Relaxed surfaces of Mg3Y4S9 (I41/amd)

Miller indices refer to the conventional cell with roughly a = 16.3 Å, c = 10.9 Å. A slab's termination, or an adsorbate's site, needn't be the most stable one. Unless it was free, the lattice is the bulk crystal's, which may come from another functional.

A (321) slab (36 Mg, 108 S and 48 Y atoms), relaxed in r2SCAN with the first 94 atoms held:
192
Lattice="13.0074 0 0 1.4447 27.5214 0 0 0 29.9401" pbc="T T F"
S 7.818 2.01 11.938
Y 3.512 6.53 11.94
Mg 1.947 10.759 11.913
S 12.495 10.992 11.929
Mg 2.67 24.52 11.913
Mg 5.416 2.444 12.035
Y 8.382 15.701 12.003
S 3.682 16.37 12.214
S 11.859 7.285 12.298
Mg 12.573 21.062 12.306
S 8.568 25.54 12.296
S 7.81 21.895 12.526
S 11.314 3.387 12.583
S 3.164 12.713 12.73
Y 11.942 17.482 12.677
S 7.097 17.897 12.947
Y 11.326 13.128 13.001
S 11.954 27.223 13.094
S 2.451 8.715 13.151
S 1.693 5.07 13.381
Mg 10.695 9.548 13.372
S 11.409 23.325 13.379
S 6.579 14.24 13.463
Mg 3.4 0.644 13.642
S 0.998 1.078 13.739
Y 1.879 14.909 13.674
S 10.773 19.618 13.748
Y 6.749 24.08 13.737
Mg 7.591 6.091 13.765
Mg 8.314 19.851 13.765
S 5.932 10.246 13.877
S 5.19 6.44 14.04
S 10.186 15.495 14.058
Y 9.263 1.974 14.237
Mg 3.826 20.698 14.167
S 1.988 24.779 14.244
S 1.366 20.859 14.336
S 4.819 2.507 14.432
Y 0.446 7.392 14.418
S 9.53 11.811 14.445
Mg 10.261 25.555 14.437
Y 5.438 16.557 14.627
Y 13.007 3.395 14.74
S 9.01 7.881 14.708
Y 4.87 12.566 14.803
S 13.601 17.029 14.778
S 5.527 26.197 14.916
S 13.116 13.4 15.024
Y 13.773 27.031 15.137
S 8.189 4.195 15.232
Y 4.191 8.681 15.2
S 5.042 22.568 15.162
Y 13.205 23.04 15.313
S 7.668 0.265 15.495
Y 3.745 4.683 15.522
S 12.38 9.568 15.508
Mg 8.382 14.041 15.503
S 4.27 18.738 15.604
Y 7.936 10.102 15.703
S 3.648 14.818 15.696
Mg 1.81 18.899 15.774
S 12.009 5.635 15.901
S 8.458 24.102 15.882
S 11.267 1.829 16.063
Mg 9.607 5.985 16.175
S 3.193 10.997 16.201
Y 11.895 15.517 16.203
Mg 10.33 19.745 16.175
S 7.87 19.979 16.192
Mg 0.791 11.431 16.298
Y 3.757 24.688 16.266
S 12.064 25.357 16.477
Mg 6.504 2.527 16.569
S 2.498 7.005 16.559
S 7.234 16.272 16.561
S 1.74 3.361 16.789
S 6.689 12.374 16.846
Y 7.317 26.469 16.939
S 11.546 21.699 16.993
S 2.472 26.884 17.21
Y 6.701 22.115 17.263
S 5.884 8.688 17.357
S 10.833 17.701 17.414
S 5.339 4.79 17.642
S 10.076 14.057 17.644
Mg 6.07 18.535 17.634
S 1.954 23.227 17.726
Mg 11.782 9.631 17.905
Y 10.261 23.895 17.937
S 4.704 1.083 18.011
Mg 2.244 1.317 18.027
Y 0.679 5.545 18
S 9.381 10.065 18.002
Mg 2.966 15.077 18.027
S 3.565 1.949 7.829
S 7.5 3.803 8.322
S 13.763 15.726 8.312
Mg 5.908 1.959 8.421
S 8.314 27.354 8.821
S 3.492 18.472 8.895
Y 2.549 4.113 8.971
S 11.155 5.335 9.241
S 7.827 23.547 9.214
S 7.186 19.629 9.372
S 10.607 1.227 9.532
Y 11.685 15.272 9.569
S 11.161 25.045 9.567
Mg 2.375 0.827 9.71
Y 6.444 5.727 9.695
S 1.732 6.371 9.899
Mg 13.419 24.807 9.883
S 6.623 15.687 9.995
Mg 1.877 16.982 9.992
Mg 9.44 19.521 10.104
Y 2.39 20.367 10.247
S 0.944 2.744 10.304
Y 9.504 3.488 10.251
S 5.194 7.924 10.304
S 6.031 11.793 10.312
S 11.127 21.134 10.26
Y 6.856 25.743 10.271
S 2.153 26.448 10.378
Y 10.167 7.34 10.505
Y 6.304 21.875 10.462
S 10.205 17.235 10.576
S 4.565 4.278 10.724
Mg 8.356 11.823 10.677
S 9.815 13.661 10.731
Y 5.482 18.035 10.656
Y 10.223 27.257 10.665
S 1.381 22.776 10.773
Mg 12.899 5.132 11.12
Y 9.874 23.275 11.071
S 8.9 9.575 11.249
Y 5.055 14.058 11.247
S 4.136 0.456 11.335
S 13.697 18.817 11.306
Y 12.323 1.045 11.525
S 8.31 5.726 11.468
Mg 6.373 9.661 11.493
S 5.067 24.127 11.546
S 13.008 15.074 11.777
S 4.435 20.36 11.825
S 1.201 19.237 18.115
S 5.635 24.523 18.163
Mg 10.826 2.414 18.447
Y 4.875 11.03 18.415
S 13.577 15.469 18.394
S 8.889 6.349 18.472
S 13.063 11.619 18.605
S 4.946 20.779 18.634
S 8.299 2.5 18.691
Y 13.589 25.539 18.693
Mg 4.3 6.943 18.82
Y 8.769 16.322 18.869
S 12.633 7.797 19.216
S 4.255 16.821 19.167
S 8.828 25.936 19.209
Mg 8.842 0.252 19.263
Y 8.42 12.34 19.275
Y 13.162 21.562 19.284
Y 7.032 4.736 19.435
S 8.439 22.362 19.364
Y 12.34 17.721 19.478
S 11.168 0.283 19.628
S 12.005 4.152 19.636
S 3.247 9.332 19.636
S 3.483 13.148 19.562
Y 7.694 8.588 19.689
Y 11.787 13.854 19.669
S 7.517 18.463 19.68
Y 3.246 19.23 19.694
Mg 9.204 20.076 19.836
Mg 3.758 22.614 19.948
S 12.02 23.909 19.945
S 2.46 5.704 20.041
Mg 5.224 14.79 20.057
Y 10.755 6.348 20.245
Mg 1.816 11.248 20.23
S 6.591 10.849 20.408
S 7.482 14.552 20.373
Y 6.959 24.325 20.371
S 11.458 19.968 20.568
S 6.044 6.74 20.699
S 10.816 16.05 20.726
Y 1.642 7.963 20.969
S 2.144 21.125 21.045
S 10.329 12.243 21.119
Mg 11.291 10.117 21.519
S 9.699 8.272 21.618
S 4.88 23.871 21.628
S 0.626 10.127 22.111
